Relaxed crystal structures

Pr2NbSbO8 (I-4m2), relaxed in r2SCAN:
{"group": "I-4m2", "cell": {"a": 7.539, "c": 6.85}, "sites": [["Pr", "2a", 0, 0, 0], ["Pr", "2c", 0, 0.5, 0.25], ["Nb", "2b", 0, 0, 0.5], ["Sb", "2d", 0, 0.5, 0.75], ["O", "8i", 0.1842, 0, 0.6779], ["O", "8i", 0.3152, 0, 0.067]]}

Pr2VSbO8 (I-4m2), relaxed in r2SCAN:
{"group": "I-4m2", "cell": {"a": 7.479, "c": 6.685}, "sites": [["Pr", "2a", 0, 0, 0], ["Pr", "2c", 0, 0.5, 0.25], ["V", "2b", 0, 0, 0.5], ["Sb", "2d", 0, 0.5, 0.75], ["O", "8i", 0.1772, 0, 0.6631], ["O", "8i", 0.3144, 0, 0.063]]}

Pr2NbO4(AsO4) (I-4m2), relaxed in r2SCAN:
{"group": "I-4m2", "cell": {"a": 7.457, "c": 6.658}, "sites": [["Pr", "2a", 0, 0, 0], ["Pr", "2c", 0, 0.5, 0.25], ["Nb", "2b", 0, 0, 0.5], ["As", "2d", 0, 0.5, 0.75], ["O", "8i", 0.1847, 0, 0.6837], ["O", "8i", 0.3246, 0, 0.0877]]}

Pr2BiVO8 (I-4m2), relaxed in r2SCAN:
{"group": "I-4m2", "cell": {"a": 7.546, "c": 6.791}, "sites": [["Pr", "2a", 0, 0, 0], ["Pr", "2c", 0, 0.5, 0.25], ["V", "2b", 0, 0, 0.5], ["Bi", "2d", 0, 0.5, 0.75], ["O", "8i", 0.1757, 0, 0.6612], ["O", "8i", 0.3107, 0, 0.0487]]}

PrTaO4 (I41/amd), relaxed in r2SCAN:
{"group": "I4_1/amd", "origin": 2, "cell": {"a": 7.551, "c": 6.816}, "sites": [["Pr", "4a", 0, 0.75, 0.125], ["Ta", "4b", 0, 0.25, 0.375], ["O", "16h", 0, 0.4359, 0.1986]]}
